Relaxed structures from a DFT study of the aqueous cleavage of the Si-O bond of Si(CH3)3-OSi(OH)3 (a cluster model of a silylated oxide or low-k film) by HF2⁻; 3 further explicit waters

They can include metastable forms and fragments. Learned potentials proposed many of the starting structures.

The reactants' complex (3 C, 2 F, 19 H, 7 O and 2 Si atoms, charge -1, singlet), relaxed in B3LYP-D4 in a continuum of water:
33
pbc="F F F"
C 2.393 0.441 -1.446
Si 0.777 -0.48 -1.359
C -0.297 -0.094 -2.835
C 1.041 -2.319 -1.193
O -0.002 0.043 0.023
Si -1.473 0.344 0.644
O -2.171 1.613 -0.107
O -2.503 -0.908 0.462
O -1.282 0.603 2.258
F 1.283 3.485 0.984
F 0.418 2.47 2.84
O -0.408 3.396 -1.071
O -1.486 -3.186 1.524
O -0.651 -1.693 3.669
H 2.219 1.527 -1.513
H 3.01 0.246 -0.553
H 2.97 0.132 -2.333
H 0.181 -0.446 -3.765
H -1.28 -0.588 -2.751
H -0.467 0.991 -2.929
H 1.612 -2.714 -2.05
H 1.598 -2.556 -0.272
H 0.074 -2.849 -1.156
H -1.553 2.292 -0.492
H -2.193 -1.784 0.815
H -0.637 1.318 2.518
H -0.721 -3.439 0.985
H 0.264 3.441 -0.348
H 0.059 3.008 -1.827
H 0.862 2.987 1.89
H -1.103 -2.762 2.332
H 0.306 -1.692 3.824
H -0.839 -0.828 3.232

The products' complex (3 C, 2 F, 19 H, 7 O and 2 Si atoms, charge -1, singlet), relaxed in B3LYP-D4 in a continuum of water:
33
pbc="F F F"
C 0.866 0.079 -2.428
Si 1.456 -1.371 -1.436
C 0.238 -2.769 -1.389
C 3.169 -1.919 -1.889
O -2.231 -0.125 -0.141
Si -2.543 1.449 0.185
O -2.934 1.666 1.752
O -1.317 2.412 -0.314
O -3.879 1.916 -0.649
F 1.572 -0.818 0.137
F -1.446 0.508 3.462
O 1.099 1.939 0.738
O -0.773 -1.34 1.77
O 0.616 2.051 3.42
H -0.12 0.419 -2.079
H 1.572 0.923 -2.36
H 0.776 -0.207 -3.49
H 0.149 -3.216 -2.393
H 0.564 -3.558 -0.692
H -0.759 -2.419 -1.081
H 3.177 -2.301 -2.924
H 3.884 -1.083 -1.829
H 3.517 -2.727 -1.226
H -2.368 1.214 2.454
H -0.406 2.23 0.049
H -3.784 2.099 -1.595
H -0.959 -0.667 2.484
H 0.959 1.998 1.718
H 1.333 1.01 0.572
H 0.136 -1.171 1.474
H -1.689 -0.633 0.523
H -0.2 1.474 3.485
H 0.327 2.935 3.691

An intermediate (3 C, 2 F, 19 H, 7 O and 2 Si atoms, charge -1, singlet), relaxed in B3LYP-D4 in a continuum of water:
33
pbc="F F F"
C 0.342 -2.895 0.829
Si 1.215 -1.255 1.178
C 1.044 -0.466 2.886
C 2.153 -0.404 -0.223
O -0.396 -0.255 0.599
Si -1.722 -0.466 -0.251
O -2.779 0.786 -0.188
O -1.268 -0.732 -1.836
O -2.689 -1.709 0.255
F -2.48 2.991 -1.679
F 2.712 -2.104 1.727
O 0.484 1.007 -3.051
O -0.134 3.106 -1.524
O 0.21 2.307 0.983
H 1.018 -3.755 0.945
H -0.496 -3.038 1.533
H -0.068 -2.93 -0.194
H 1.287 -1.199 3.672
H 0.042 -0.059 3.083
H 1.769 0.361 2.988
H 3.238 -0.586 -0.183
H 1.982 0.683 -0.225
H 1.78 -0.786 -1.188
H -2.648 1.584 -0.749
H -1.973 -0.944 -2.467
H -2.248 -2.543 0.47
H 0.188 2.345 -2.088
H 1.383 0.674 -2.908
H -0.105 0.331 -2.636
H -1.378 3.076 -1.624
H 0.051 2.841 -0.572
H -0.475 2.694 1.548
H -0.037 1.34 0.891
